Relaxed structures from a DFT study of an O vacancy near the interface of amorphous ZrO2 on amorphous Al2O3

They can include metastable forms and reference structures, such as a clean host or a free molecule. Learned potentials proposed many of the starting structures, and made any amorphous part.

A periodic cell (Al52O157Zr40, charge +2), relaxed in r2SCAN:
249
Lattice="11 0 0 0 11 0 0 0 23.5601" pbc="T T T"
Zr 0.111 6.517 0.117
O 0.785 4.468 0.168
Zr 1.182 9.438 0.267
Zr 4.686 2.236 0.376
O 2.372 0.169 0.538
O 3.747 5.401 0.517
O 7.127 7.177 0.522
O 9.684 3.087 0.619
Zr 8.171 1.801 0.831
Zr 4.565 9.976 0.933
O 10.128 8.155 1.087
Zr 8.125 8.805 1.09
O 1.745 7.559 1.16
O 4.453 7.758 1.307
O 8.575 10.917 1.435
O 7.553 4.917 1.595
O 0.95 1.991 1.662
Zr 5.451 5.773 1.744
O 6.352 9.698 1.727
O 5.046 3.677 1.948
O 4.686 1.042 1.96
O 10.483 5.778 2.108
Zr 0.03 3.8 2.198
O 0.825 9.744 2.317
O 3.423 9.91 2.602
Zr 1.999 0.484 2.696
O 7.241 1.75 2.788
Zr 10.841 7.872 3.047
Zr 3.17 7.947 3.088
O 8.552 8.963 3.171
O 4.11 6.12 3.312
O 6.751 6.726 3.264
Zr 7.412 10.738 3.299
Zr 5.165 2.412 3.544
Zr 8.207 5.301 3.481
O 1.566 6.902 3.655
O 9.597 3.579 3.802
O 1.249 4.072 3.864
O 3.253 1.525 3.966
O 6.846 3.923 4.207
O 9.465 6.854 4.304
O 0.901 0.689 4.424
O 8.871 0.436 4.597
O 6.258 9.625 4.57
O 4.255 3.866 4.694
Zr 2.795 5.324 4.696
Zr 7.498 7.938 4.878
O 0.155 8.831 4.857
O 3.605 8.355 5.006
Zr 8.133 2.365 5.054
O 6.239 1.542 5.202
Zr 0.138 3.844 5.638
Zr 10.508 10.598 5.555
O 7.389 5.998 5.672
Zr 2.442 1.266 5.83
Zr 5.75 4.676 5.991
O 1.298 5.913 6.027
O 8.942 8.976 5.984
O 4.186 0.304 6.25
O 9.993 2.206 6.205
O 9.865 5.218 6.277
Zr 10.57 7.212 6.257
Zr 4.787 9.345 6.253
O 3.937 5.867 6.378
O 1.734 3.003 6.463
O 7.524 3.454 6.675
O 6.535 8.331 6.709
O 1.282 10.933 6.802
O 4.77 3.232 7.198
O 7.774 0.837 7.439
Zr 5.695 1.406 7.418
O 0.949 8.198 7.437
Zr 7.84 9.71 7.639
O 9.923 10.573 7.627
Zr 8.325 5.215 7.712
Zr 2.611 6.875 7.711
O 9.291 7.174 7.892
O 6.255 5.301 7.96
O 3.658 8.744 7.958
O 5.817 10.374 8.002
Zr 9.486 1.717 8.254
O 9.64 3.758 8.515
O 1.322 5.71 8.613
Zr 0.736 9.939 8.561
O 3.779 0.993 8.792
Zr 4.946 4.188 9.046
O 6.093 2.393 9.241
O 0.196 1.016 9.372
O 3.955 6.042 9.408
O 8.322 9.323 9.52
O 3.029 3.622 9.6
Zr 4.253 10.025 9.571
O 8.395 5.606 9.739
Zr 2.224 1.78 9.915
Zr 9.416 7.426 10.019
O 2.153 10.425 9.95
O 8.901 2.004 10.148
O 10.973 8.803 10.069
O 5.718 8.507 10.159
O 2.238 7.504 10.324
Zr 1.959 5.387 10.409
Zr 9.517 4.044 10.636
O 0.743 3.712 10.674
O 5.736 10.983 10.699
O 5.468 4.05 11.091
O 10.595 6.059 11.133
Zr 4.4 7.248 11.087
Zr 5.63 1.908 11.174
Zr 7.185 9.627 11.237
Zr 10.145 0.845 11.506
O 3.656 1.651 11.453
O 3.678 9.126 11.516
Zr 1.552 8.967 11.649
O 8.393 7.901 11.662
O 1.247 1.438 11.816
O 8.158 0.329 11.989
O 8.161 4.401 12.155
O 3.163 5.942 12.192
O 6.118 6.562 12.211
O 10.111 2.715 12.268
Al 6.45 4.83 12.296
O 10.919 10.116 12.326
Al 0.821 3.2 12.403
Al 10.727 6.282 12.926
Al 2.709 1.244 12.962
O 6.455 2.137 12.989
O 1.078 7.463 13.064
Al 7.476 7.35 13.158
O 6.855 9.106 13.195
O 0.597 4.776 13.263
O 2.095 10.476 13.422
Al 8.093 1.349 13.563
O 2.191 2.925 13.553
O 9.04 6.303 13.688
O 4.24 0.654 13.808
O 9.814 0.764 13.85
Al 2.721 6.592 13.817
O 6.577 4.634 14.064
Al 0.307 10.685 14.087
Al 8.359 4.551 14.159
O 3.521 8.193 14.171
Al 3.569 10.017 14.441
Al 5.6 1.534 14.451
O 8.632 2.829 14.493
O 4.355 5.869 14.674
O 7.008 0.469 14.754
Al 1.507 4.084 14.868
O 6.745 7.314 14.932
Al 6.828 9.698 14.872
O 0.848 1.201 15.092
Al 10.212 2.128 15.122
Al 4.88 7.534 15.205
Al 5.37 4.622 15.332
O 1.931 5.823 15.259
O 10.794 9.64 15.407
O 10.827 3.811 15.536
O 5.159 9.497 15.476
O 5.198 2.823 15.596
O 8.212 9.165 15.831
O 8.416 5.203 15.983
O 3.064 10.816 15.955
Al 8.193 7.292 16.09
Al 2.18 1.338 16.244
O 2.392 3.191 16.179
O 9.974 7.067 16.378
O 9.623 1.199 16.507
Al 10.24 5.182 16.621
Al 9.314 10.397 16.554
Al 0.051 8.44 16.68
O 4.306 7.346 16.878
Al 2.269 6.246 16.994
O 5.846 4.885 17.08
Al 4.355 10.301 17.174
O 1.625 7.913 17.322
Al 5.501 2.408 17.355
O 5.292 0.736 17.464
Al 7.636 4.649 17.519
O 0.722 5.494 17.543
O 7.245 2.841 17.558
O 7.357 7.15 17.687
Al 8.502 1.638 17.762
O 10.341 9.669 17.826
O 8.026 10.955 17.824
O 2.477 1.55 17.95
Al 2.521 3.39 17.968
Al 5.614 7.617 18.011
O 9.588 4.366 18.127
O 3.191 5.174 18.096
O 5.545 9.34 18.219
O 2.976 10.069 18.377
O 4.401 3.159 18.623
Al 4.905 4.978 18.646
Al 2.143 8.65 18.846
Al 6.911 10.204 18.911
O 1.163 3.536 19.148
Al 0.147 5.037 19.213
O 9.133 2.043 19.332
O 7.617 5.103 19.265
Al 2.68 0.495 19.436
O 5.328 6.574 19.381
Al 10.693 10.364 19.418
Al 8.016 6.937 19.46
O 0.85 0.622 19.745
O 9.744 6.84 19.675
O 7.672 8.812 19.726
Al 8.826 3.827 19.78
O 0.707 8.985 19.839
O 1.131 6.233 20.146
O 3.076 7.898 20.116
O 6.727 0.411 20.28
Al 0.992 2.292 20.385
O 2.744 1.969 20.501
Al 3.989 3.18 20.55
O 5.379 4.415 20.472
Al 0.028 7.551 20.582
O 9.456 10.761 20.592
Al 8.284 1.267 20.73
O 3.783 10.616 20.719
O 10.271 4.22 20.753
Al 2.716 6.285 20.931
O 7.868 3.04 21.09
Al 5.734 6.066 21.181
O 7.297 6.916 21.219
O 3.003 4.507 21.294
Al 3.993 8.864 21.317
Al 5.296 0.275 21.399
Al 7.269 8.662 21.433
O 5.082 2.215 21.594
O 5.679 9.336 21.716
Al 6.385 3.464 21.827
O 4.333 6.938 21.913
O 0.446 2.393 22.107
O 0.105 8.083 22.3
Al 9.534 10.609 22.338
O 8.503 1.016 22.515
Al 10.369 3.824 22.556
O 1.968 6.313 22.595
O 8.419 9.264 22.641
O 6.355 5.051 22.657
O 9.459 5.452 22.958
O 3.132 8.932 22.97
Al 2.523 4.526 23.056
O 0.064 10.952 23.106
O 5.165 0.351 23.171
O 2.796 2.767 23.414
Al 1.325 1.554 23.467
O 6.63 2.693 23.511
Al 7.793 5.654 23.5
Al 3.325 7.119 23.552

A periodic cell (Al52O157Zr40), relaxed in r2SCAN:
249
Lattice="11 0 0 0 11 0 0 0 23.5601" pbc="T T T"
O 0.688 4.494 0.067
Zr 10.99 6.526 0.191
Zr 1.136 9.459 0.291
O 2.334 0.13 0.503
Zr 4.586 2.19 0.502
O 9.567 3.058 0.474
O 3.85 5.322 0.518
O 6.931 7.186 0.516
Zr 8.068 1.754 0.787
O 9.809 8.108 1.021
Zr 7.89 8.863 1.041
Zr 4.382 9.948 1.13
O 1.301 7.662 1.413
O 8.509 10.9 1.376
O 4.288 7.684 1.509
O 0.803 1.872 1.599
O 7.413 4.934 1.592
O 6.2 9.774 1.819
Zr 5.363 5.697 1.984
O 10.147 5.68 2.042
O 4.204 0.995 2.139
O 4.975 3.581 2.097
Zr 10.919 3.735 2.086
O 0.54 10.019 2.204
O 6.867 1.556 2.518
Zr 2.006 0.619 2.739
O 3.122 9.76 2.746
O 1.6 4.267 2.884
Zr 10.639 8.261 2.909
O 8.458 8.975 3.099
Zr 8.372 5.342 3.358
O 3.906 5.965 3.442
O 6.679 6.67 3.398
Zr 3.006 7.764 3.375
Zr 7.439 10.784 3.46
O 9.566 3.573 3.611
Zr 5.218 2.296 3.671
O 1.158 7.12 3.859
O 3.044 2.135 4.078
O 9.108 0.725 4.186
O 7.076 3.916 4.215
O 9.464 6.991 4.289
O 1.055 0.691 4.493
Zr 2.728 4.36 4.452
O 6.065 9.568 4.46
O 4.647 3.858 4.79
O 10.96 9.052 4.849
Zr 7.524 7.943 4.875
O 6.588 1.419 5.113
Zr 8.434 2.51 5.057
O 3.468 8.241 5.267
Zr 10.419 10.83 5.555
O 7.65 6.015 5.733
Zr 0.212 7.094 5.694
O 8.509 9.643 5.677
O 1.821 5.674 5.903
Zr 2.377 1.428 6.027
Zr 6.014 4.754 6.035
O 4.233 0.479 6.063
Zr 4.837 9.459 6.143
O 10.13 1.971 6.275
O 10.297 5.409 6.404
O 4.428 5.915 6.602
O 6.502 8.293 6.631
O 7.831 3.504 6.728
O 1.352 10.864 6.804
Zr 0.823 4.174 7.145
O 4.966 3.241 7.209
O 1.101 7.993 7.29
Zr 5.834 1.399 7.46
Zr 3.022 6.88 7.528
O 7.849 0.787 7.634
Zr 8.579 5.357 7.625
Zr 7.899 9.554 7.648
O 9.993 10.408 7.589
O 1.676 2.388 7.808
O 8.971 7.551 7.913
O 5.845 10.337 7.887
O 3.744 8.768 7.952
O 6.555 5.265 8.055
Zr 9.588 1.644 8.257
O 10.071 3.772 8.415
O 1.698 5.481 8.431
Zr 0.816 9.773 8.405
O 3.957 0.967 8.749
Zr 5.128 4.234 9.025
O 6.189 2.394 9.246
O 4.146 6.087 9.45
O 0.084 0.803 9.482
Zr 4.325 10.051 9.529
O 8.666 5.609 9.647
O 8.481 9.533 9.642
Zr 2.277 1.768 9.735
O 3.245 3.636 9.753
O 2.214 10.41 9.817
Zr 9.446 7.536 9.981
O 0.101 8.721 10.035
O 8.971 2.199 10.118
O 5.824 8.522 10.147
O 2.32 7.445 10.332
Zr 2.174 5.382 10.435
O 0.859 3.772 10.637
Zr 9.662 4.087 10.63
O 5.832 10.999 10.641
O 5.636 4.064 11.075
O 10.687 6.117 11.116
Zr 4.518 7.3 11.101
Zr 5.677 1.923 11.154
Zr 7.277 9.698 11.236
Zr 10.206 0.865 11.436
O 3.74 1.58 11.398
O 3.724 9.157 11.473
O 8.425 7.912 11.646
Zr 1.599 8.975 11.579
O 1.326 1.457 11.724
O 8.203 0.43 11.964
O 8.283 4.475 12.171
O 3.264 5.908 12.192
O 6.19 6.582 12.231
O 10.225 2.729 12.266
Al 6.558 4.851 12.294
O 10.955 10.127 12.29
Al 0.93 3.196 12.353
Al 2.768 1.228 12.878
Al 10.808 6.303 12.888
O 6.482 2.158 12.992
O 1.169 7.48 13.052
O 0.693 4.788 13.237
Al 7.552 7.389 13.153
O 6.947 9.142 13.212
O 2.127 10.484 13.396
O 2.259 2.903 13.534
Al 8.13 1.375 13.551
O 9.126 6.355 13.707
O 4.273 0.645 13.804
Al 2.763 6.592 13.799
O 9.822 0.75 13.879
O 6.639 4.64 14.061
Al 8.43 4.582 14.142
O 3.584 8.195 14.13
Al 0.325 10.69 14.057
Al 5.627 1.542 14.428
Al 3.596 10.023 14.422
O 8.677 2.852 14.475
O 4.392 5.865 14.658
O 7.039 0.495 14.761
Al 1.54 4.086 14.84
O 6.778 7.322 14.923
Al 6.857 9.726 14.877
O 0.868 1.207 15.073
Al 10.243 2.133 15.101
Al 4.919 7.533 15.183
Al 5.409 4.618 15.309
O 1.963 5.831 15.26
O 10.83 9.649 15.401
O 10.853 3.836 15.519
O 5.186 9.506 15.467
O 5.217 2.818 15.587
O 8.235 9.18 15.84
O 8.435 5.222 15.973
O 3.071 10.799 15.95
Al 8.216 7.303 16.079
Al 2.19 1.334 16.222
O 2.399 3.187 16.17
O 9.99 7.085 16.392
O 9.655 1.228 16.512
Al 9.332 10.426 16.541
Al 10.246 5.19 16.621
Al 0.063 8.459 16.685
O 4.307 7.349 16.845
Al 2.26 6.251 16.996
O 5.843 4.896 17.065
Al 4.342 10.289 17.174
Al 5.495 2.395 17.35
O 1.63 7.922 17.351
O 5.298 0.717 17.49
Al 7.631 4.675 17.509
O 7.237 2.855 17.553
O 0.705 5.523 17.572
Al 8.511 1.665 17.744
O 7.359 7.138 17.667
O 10.342 9.688 17.819
O 8.015 10.988 17.8
O 2.444 1.531 17.937
Al 2.506 3.376 17.964
Al 5.611 7.6 17.985
O 9.552 4.373 18.112
O 3.165 5.169 18.087
O 5.524 9.322 18.196
O 2.976 10.06 18.408
O 4.369 3.143 18.576
Al 4.871 4.958 18.627
Al 2.125 8.65 18.892
Al 6.858 10.251 18.867
O 1.126 3.543 19.134
Al 0.11 5.054 19.237
O 9.122 2.041 19.327
O 7.585 5.116 19.265
O 5.293 6.564 19.346
Al 2.646 0.497 19.447
Al 8.014 6.963 19.437
Al 10.658 10.357 19.427
O 0.818 0.615 19.735
O 9.743 6.843 19.656
O 7.658 8.855 19.657
Al 8.765 3.818 19.771
O 0.665 8.973 19.855
O 3.017 7.9 20.199
O 6.65 0.408 20.273
O 1.087 6.204 20.263
Al 0.934 2.293 20.367
O 5.29 4.399 20.435
O 2.691 1.99 20.475
Al 3.922 3.196 20.596
Al 10.99 7.548 20.63
O 9.41 10.759 20.581
Al 8.22 1.25 20.697
O 10.203 4.224 20.727
O 3.691 10.629 20.796
O 7.772 3 21.032
Al 2.669 6.293 21.049
Al 5.753 6.04 21.119
O 7.261 6.974 21.145
O 2.942 4.516 21.379
Al 7.217 8.707 21.355
Al 3.949 8.885 21.375
Al 5.231 0.277 21.483
O 5.003 2.187 21.612
O 5.637 9.371 21.68
Al 6.323 3.421 21.842
O 4.374 6.922 21.907
O 0.395 2.389 22.074
O 0.072 8.075 22.335
Al 9.461 10.6 22.336
O 8.389 0.984 22.476
Al 10.294 3.847 22.52
O 6.405 5.038 22.523
O 8.325 9.273 22.595
O 2.023 6.386 22.779
O 9.354 5.49 22.926
O 0.031 10.936 23.02
Al 2.48 4.526 23.148
O 3.165 8.859 23.081
O 5.059 0.316 23.297
Al 1.234 1.493 23.433
O 6.493 2.692 23.519
O 2.737 2.75 23.466
Al 7.693 5.684 23.523
Al 3.537 7.051 23.545

A periodic cell (Al52O157Zr40, charge +1, net moment 1 μB), relaxed in r2SCAN:
249
Lattice="11 0 0 0 11 0 0 0 23.5601" pbc="T T T"
O 0.786 4.464 0.109
Zr 0.121 6.489 0.142
Zr 1.187 9.414 0.263
Zr 4.701 2.211 0.388
O 9.683 3.107 0.414
O 2.374 0.156 0.542
O 3.774 5.389 0.505
O 7.167 7.167 0.53
Zr 8.219 1.855 0.869
Zr 4.573 9.964 0.953
O 10.156 8.166 1.083
Zr 8.146 8.805 1.074
O 1.781 7.548 1.157
O 4.462 7.748 1.318
O 8.578 10.933 1.436
O 0.907 1.944 1.638
O 7.546 4.884 1.602
O 6.373 9.674 1.714
Zr 5.443 5.752 1.77
O 4.766 1.012 1.972
O 5.031 3.661 1.96
O 10.367 5.757 2.114
Zr 10.924 3.713 2.173
O 0.822 9.719 2.32
O 3.413 9.901 2.603
Zr 1.956 0.463 2.688
O 7.269 1.766 2.849
Zr 3.137 7.933 3.077
Zr 10.791 7.857 3.063
O 8.567 8.947 3.16
O 4.073 6.103 3.307
O 6.733 6.716 3.277
Zr 7.423 10.742 3.275
Zr 8.219 5.288 3.489
Zr 5.158 2.405 3.562
O 1.527 6.89 3.639
O 3.235 1.502 3.935
O 9.552 3.669 4.038
O 1.201 4.037 3.974
O 6.802 3.936 4.215
O 9.442 6.855 4.344
O 0.868 0.69 4.421
O 8.846 0.432 4.616
O 6.251 9.634 4.553
O 4.215 3.842 4.705
Zr 2.73 5.291 4.665
Zr 7.478 7.931 4.869
O 0.136 8.841 4.863
O 3.575 8.362 5.002
Zr 8.124 2.374 5.073
O 6.2 1.576 5.251
Zr 10.485 10.611 5.566
Zr 0.098 3.853 5.708
O 7.381 5.997 5.69
Zr 2.412 1.283 5.808
Zr 5.719 4.68 5.983
O 1.308 5.964 6.04
O 8.919 8.989 5.979
O 9.982 2.164 6.248
Zr 4.768 9.358 6.227
O 4.151 0.312 6.256
Zr 10.538 7.254 6.285
O 9.89 5.283 6.383
O 3.925 5.858 6.361
O 1.699 2.972 6.534
O 7.523 3.47 6.694
O 6.509 8.333 6.696
O 1.27 10.944 6.808
O 4.757 3.243 7.212
Zr 5.674 1.408 7.415
O 7.751 0.821 7.46
O 0.93 8.216 7.453
Zr 7.824 9.687 7.647
O 9.907 10.562 7.642
Zr 8.297 5.233 7.723
Zr 2.603 6.872 7.656
O 9.222 7.25 7.916
O 3.643 8.74 7.945
O 6.23 5.32 7.966
O 5.795 10.368 7.995
Zr 9.454 1.706 8.267
O 9.615 3.752 8.527
O 1.314 5.737 8.614
Zr 0.727 9.953 8.56
O 3.784 1 8.805
Zr 4.937 4.202 9.046
O 6.09 2.407 9.242
O 0.174 1.015 9.393
O 3.938 6.053 9.411
O 8.317 9.355 9.544
O 3.018 3.629 9.604
Zr 4.249 10.023 9.554
O 8.397 5.617 9.749
Zr 2.22 1.786 9.907
O 2.152 10.432 9.948
Zr 9.412 7.449 10.026
O 10.973 8.814 10.082
O 8.883 2.012 10.172
O 5.712 8.507 10.157
Zr 1.95 5.399 10.4
O 2.23 7.508 10.372
Zr 9.512 4.048 10.633
O 0.731 3.722 10.672
O 5.728 10.989 10.696
O 5.463 4.058 11.095
O 10.594 6.073 11.136
Zr 4.384 7.256 11.089
Zr 5.627 1.916 11.164
Zr 7.171 9.637 11.241
Zr 10.141 0.851 11.505
O 3.652 1.664 11.452
O 3.681 9.141 11.517
O 8.385 7.912 11.669
Zr 1.552 8.982 11.652
O 1.246 1.445 11.813
O 8.156 0.328 12.001
O 8.158 4.409 12.162
O 3.167 5.934 12.2
O 6.112 6.569 12.215
O 10.111 2.718 12.278
Al 6.445 4.838 12.296
O 10.912 10.123 12.336
Al 0.82 3.208 12.398
Al 10.729 6.292 12.925
Al 2.707 1.252 12.955
O 6.455 2.14 12.985
O 1.079 7.472 13.079
Al 7.47 7.357 13.157
O 6.844 9.111 13.201
O 0.597 4.784 13.263
O 2.097 10.481 13.417
O 2.191 2.932 13.547
Al 8.092 1.355 13.563
O 9.041 6.314 13.688
O 4.238 0.66 13.806
Al 2.717 6.596 13.815
O 9.809 0.765 13.861
O 6.576 4.637 14.063
Al 8.358 4.556 14.147
Al 0.306 10.689 14.087
O 3.527 8.195 14.166
Al 5.599 1.54 14.444
Al 3.571 10.019 14.43
O 8.63 2.834 14.496
O 4.355 5.872 14.68
O 7.006 0.477 14.755
Al 1.511 4.084 14.863
O 6.747 7.314 14.932
Al 6.833 9.707 14.873
O 0.855 1.204 15.084
Al 10.214 2.13 15.118
Al 4.885 7.535 15.202
Al 5.373 4.627 15.332
O 1.933 5.822 15.258
O 10.805 9.643 15.413
O 10.833 3.81 15.529
O 5.164 9.5 15.472
O 5.199 2.828 15.592
O 8.223 9.168 15.819
O 3.064 10.806 15.946
O 8.422 5.21 15.971
Al 8.201 7.291 16.08
Al 2.189 1.333 16.233
O 2.397 3.187 16.172
O 9.984 7.068 16.372
O 9.639 1.201 16.509
Al 10.245 5.181 16.612
Al 9.325 10.398 16.552
Al 0.058 8.44 16.685
O 4.318 7.359 16.876
Al 2.269 6.238 16.992
O 5.86 4.891 17.073
Al 4.367 10.287 17.159
Al 5.51 2.401 17.347
O 1.631 7.905 17.323
O 5.29 0.732 17.442
O 7.251 2.837 17.546
Al 7.649 4.644 17.506
O 0.724 5.489 17.538
O 7.372 7.158 17.68
Al 8.512 1.639 17.759
O 10.346 9.667 17.829
O 8.028 10.958 17.807
O 2.501 1.539 17.935
Al 2.544 3.38 17.961
Al 5.628 7.617 18.007
O 9.584 4.352 18.101
O 3.205 5.167 18.079
O 5.566 9.341 18.213
O 2.992 10.048 18.362
O 4.42 3.158 18.611
Al 4.92 4.976 18.642
Al 2.155 8.636 18.851
Al 6.931 10.204 18.909
O 1.179 3.525 19.132
Al 0.161 5.03 19.208
O 7.628 5.106 19.248
O 9.142 2.04 19.327
Al 2.715 0.476 19.418
O 5.337 6.571 19.372
Al 8.039 6.94 19.448
Al 10.708 10.352 19.425
O 0.885 0.599 19.723
O 9.769 6.836 19.659
O 7.712 8.823 19.711
Al 8.826 3.824 19.764
O 0.716 8.969 19.84
O 1.153 6.22 20.141
O 3.09 7.889 20.119
O 6.74 0.413 20.269
Al 1.036 2.266 20.357
O 2.786 1.956 20.468
O 5.393 4.413 20.468
Al 4.016 3.178 20.555
Al 0.046 7.532 20.595
O 9.477 10.774 20.594
Al 8.295 1.274 20.739
O 10.274 4.238 20.712
O 3.803 10.601 20.702
Al 2.733 6.274 20.941
O 7.87 3.041 21.071
Al 5.761 6.06 21.177
O 7.31 6.926 21.186
O 3.016 4.493 21.296
Al 4.016 8.852 21.319
Al 5.311 0.265 21.396
Al 7.297 8.665 21.417
O 5.105 2.211 21.599
O 5.706 9.333 21.69
Al 6.407 3.456 21.847
O 4.36 6.933 21.909
O 0.491 2.384 22.055
O 0.135 8.064 22.308
Al 9.537 10.631 22.346
O 8.495 1.018 22.522
Al 10.414 3.842 22.488
O 6.4 5.053 22.642
O 1.993 6.312 22.595
O 8.444 9.262 22.627
O 9.477 5.503 22.917
O 3.155 8.925 22.968
Al 2.53 4.513 23.064
O 0.08 10.945 23.095
O 5.136 0.327 23.16
O 2.808 2.75 23.423
Al 1.325 1.542 23.451
O 6.636 2.689 23.531
Al 7.826 5.636 23.523
Al 3.343 7.111 23.553

A periodic cell (Al52O157Zr40, charge +1, net moment 1 μB), relaxed in r2SCAN:
249
Lattice="11 0 0 0 11 0 0 0 23.5601" pbc="T T T"
O 0.686 4.502 0.072
Zr 10.995 6.534 0.183
Zr 1.131 9.471 0.293
O 2.328 0.145 0.5
Zr 4.581 2.22 0.5
O 9.562 3.069 0.471
O 3.854 5.331 0.508
O 6.919 7.172 0.552
Zr 8.061 1.766 0.777
O 9.813 8.116 1.017
Zr 7.888 8.866 1.033
Zr 4.38 9.967 1.101
O 1.31 7.665 1.433
O 8.492 10.908 1.396
O 4.289 7.697 1.494
O 0.792 1.878 1.597
O 7.424 4.93 1.589
O 6.194 9.773 1.812
Zr 5.396 5.721 1.942
O 4.191 1.032 2.144
O 4.983 3.612 2.103
Zr 10.902 3.74 2.078
O 10.149 5.691 2.052
O 0.538 10.014 2.216
O 6.866 1.574 2.527
Zr 2 0.638 2.73
O 3.119 9.786 2.709
O 1.585 4.24 2.909
Zr 10.632 8.242 2.907
O 8.46 8.971 3.097
Zr 2.975 7.798 3.309
Zr 8.364 5.334 3.366
O 3.87 5.97 3.399
O 6.662 6.65 3.408
Zr 7.43 10.79 3.426
O 9.555 3.563 3.615
Zr 5.212 2.324 3.669
O 1.164 7.076 3.873
O 3.036 2.154 4.122
O 9.078 0.705 4.242
O 7.068 3.915 4.236
O 9.464 6.982 4.297
Zr 2.762 4.498 4.409
O 1.054 0.685 4.499
O 6.101 9.578 4.471
O 4.628 3.892 4.795
O 10.986 9.039 4.845
Zr 7.533 7.944 4.875
O 6.552 1.452 5.142
Zr 8.419 2.512 5.082
O 3.472 8.279 5.175
Zr 10.424 10.808 5.558
O 7.636 6.016 5.748
Zr 0.212 7.084 5.695
O 8.561 9.572 5.718
O 1.788 5.596 5.931
Zr 2.412 1.341 6.03
Zr 5.989 4.775 6.049
O 4.231 0.425 6.051
Zr 4.838 9.408 6.132
O 10.163 2 6.294
O 10.268 5.42 6.424
O 4.38 5.937 6.588
O 6.5 8.272 6.633
O 7.836 3.507 6.753
O 1.397 10.806 6.788
O 4.959 3.228 7.202
Zr 0.74 4.165 7.214
O 1.11 7.967 7.298
Zr 5.838 1.38 7.434
O 7.855 0.771 7.591
Zr 8.544 5.372 7.64
Zr 3.004 6.853 7.625
O 10.015 10.426 7.602
O 1.75 2.425 7.711
Zr 7.896 9.53 7.66
O 8.95 7.544 7.939
O 3.746 8.742 7.943
O 5.847 10.327 7.886
O 6.517 5.266 8.063
Zr 9.576 1.622 8.251
O 10.075 3.781 8.434
Zr 0.82 9.755 8.424
O 1.619 5.461 8.47
O 3.933 0.945 8.715
Zr 5.117 4.189 9.036
O 6.183 2.358 9.242
O 4.127 6.053 9.438
O 0.128 0.835 9.456
Zr 4.331 10.035 9.52
O 8.495 9.541 9.649
Zr 2.287 1.756 9.73
O 3.222 3.63 9.747
O 8.651 5.598 9.662
O 2.22 10.389 9.819
Zr 9.445 7.522 9.995
O 0.101 8.714 10.038
O 8.981 2.187 10.11
O 5.837 8.504 10.129
O 2.32 7.434 10.283
Zr 2.152 5.375 10.472
O 0.847 3.757 10.638
O 5.824 10.976 10.638
Zr 9.652 4.08 10.655
O 5.632 4.037 11.079
O 10.69 6.105 11.119
Zr 4.538 7.28 11.086
Zr 5.698 1.895 11.166
Zr 7.282 9.691 11.241
Zr 10.216 0.857 11.436
O 3.746 1.565 11.369
O 3.732 9.124 11.461
O 8.425 7.905 11.65
Zr 1.607 8.96 11.584
O 1.337 1.447 11.715
O 8.199 0.433 11.958
O 8.278 4.455 12.178
O 3.268 5.917 12.186
O 6.195 6.563 12.224
O 10.229 2.715 12.27
Al 6.552 4.827 12.305
O 10.971 10.124 12.281
Al 0.936 3.179 12.353
Al 2.783 1.219 12.868
Al 10.81 6.293 12.895
O 6.492 2.162 12.999
O 1.175 7.471 13.037
O 0.712 4.781 13.22
Al 7.551 7.376 13.158
O 6.947 9.133 13.209
O 2.14 10.479 13.392
O 2.273 2.894 13.525
Al 8.139 1.369 13.555
O 9.129 6.34 13.702
O 4.296 0.636 13.774
Al 2.777 6.59 13.803
O 9.832 0.744 13.867
O 6.637 4.628 14.071
O 3.59 8.193 14.128
Al 0.336 10.687 14.059
Al 8.428 4.575 14.162
Al 5.635 1.537 14.431
Al 3.614 10.023 14.42
O 8.684 2.844 14.478
O 4.397 5.856 14.65
O 7.046 0.489 14.759
Al 1.548 4.089 14.836
O 6.784 7.317 14.92
Al 6.862 9.719 14.876
O 0.876 1.208 15.067
Al 10.252 2.132 15.1
Al 4.923 7.527 15.182
Al 5.405 4.605 15.32
O 1.966 5.835 15.254
O 10.838 9.646 15.396
O 10.858 3.841 15.507
O 5.191 9.502 15.466
O 5.219 2.796 15.605
O 8.239 9.178 15.841
O 3.105 10.831 15.941
O 8.438 5.22 15.976
Al 8.219 7.305 16.084
Al 2.196 1.348 16.218
O 2.405 3.196 16.165
O 9.992 7.084 16.387
O 9.665 1.228 16.511
Al 9.331 10.427 16.546
Al 10.253 5.194 16.62
Al 0.066 8.458 16.684
O 4.299 7.332 16.838
Al 2.277 6.26 16.994
O 5.843 4.895 17.068
Al 4.34 10.299 17.184
O 1.633 7.927 17.349
Al 5.508 2.384 17.372
Al 7.633 4.685 17.515
O 5.334 0.699 17.555
O 7.246 2.861 17.56
O 0.716 5.527 17.565
Al 8.525 1.674 17.746
O 7.354 7.136 17.664
O 10.345 9.687 17.817
O 8.021 10.997 17.8
O 2.456 1.542 17.933
Al 2.509 3.386 17.962
Al 5.603 7.595 17.981
O 9.559 4.387 18.116
O 3.171 5.169 18.09
O 5.504 9.311 18.19
O 2.965 10.073 18.401
O 4.376 3.144 18.586
Al 4.876 4.957 18.631
Al 6.82 10.286 18.84
Al 2.12 8.659 18.889
O 1.129 3.548 19.131
Al 0.118 5.057 19.23
O 9.127 2.051 19.333
O 7.587 5.127 19.272
O 5.292 6.565 19.347
Al 2.642 0.507 19.445
Al 8.005 6.984 19.438
Al 10.656 10.364 19.422
O 7.624 8.878 19.642
O 0.814 0.625 19.726
O 9.73 6.875 19.661
Al 8.768 3.829 19.775
O 0.668 8.987 19.86
O 3.018 7.91 20.193
O 6.645 0.421 20.279
O 1.082 6.217 20.258
Al 0.93 2.299 20.363
O 5.293 4.406 20.443
O 2.687 1.996 20.48
Al 3.919 3.203 20.593
Al 10.986 7.562 20.628
O 9.408 10.764 20.578
Al 8.219 1.256 20.696
O 10.209 4.239 20.727
O 3.694 10.639 20.79
O 7.781 3.01 21.044
Al 2.666 6.303 21.038
Al 5.754 6.054 21.116
O 7.256 6.997 21.152
Al 7.205 8.736 21.34
O 2.939 4.527 21.372
Al 3.947 8.897 21.369
Al 5.228 0.295 21.483
O 4.999 2.203 21.62
O 5.629 9.39 21.709
Al 6.322 3.436 21.835
O 4.373 6.936 21.902
O 0.389 2.396 22.072
O 0.077 8.086 22.34
Al 9.461 10.6 22.328
O 8.385 0.982 22.48
Al 10.296 3.855 22.512
O 6.406 5.053 22.527
O 8.32 9.276 22.596
O 2.02 6.395 22.775
O 9.362 5.504 22.926
O 0.023 10.942 23.028
Al 2.478 4.538 23.139
O 3.155 8.871 23.077
O 5.058 0.347 23.302
Al 1.23 1.505 23.427
O 6.493 2.712 23.522
O 2.728 2.764 23.468
Al 7.702 5.69 23.517
Al 3.536 7.06 23.531
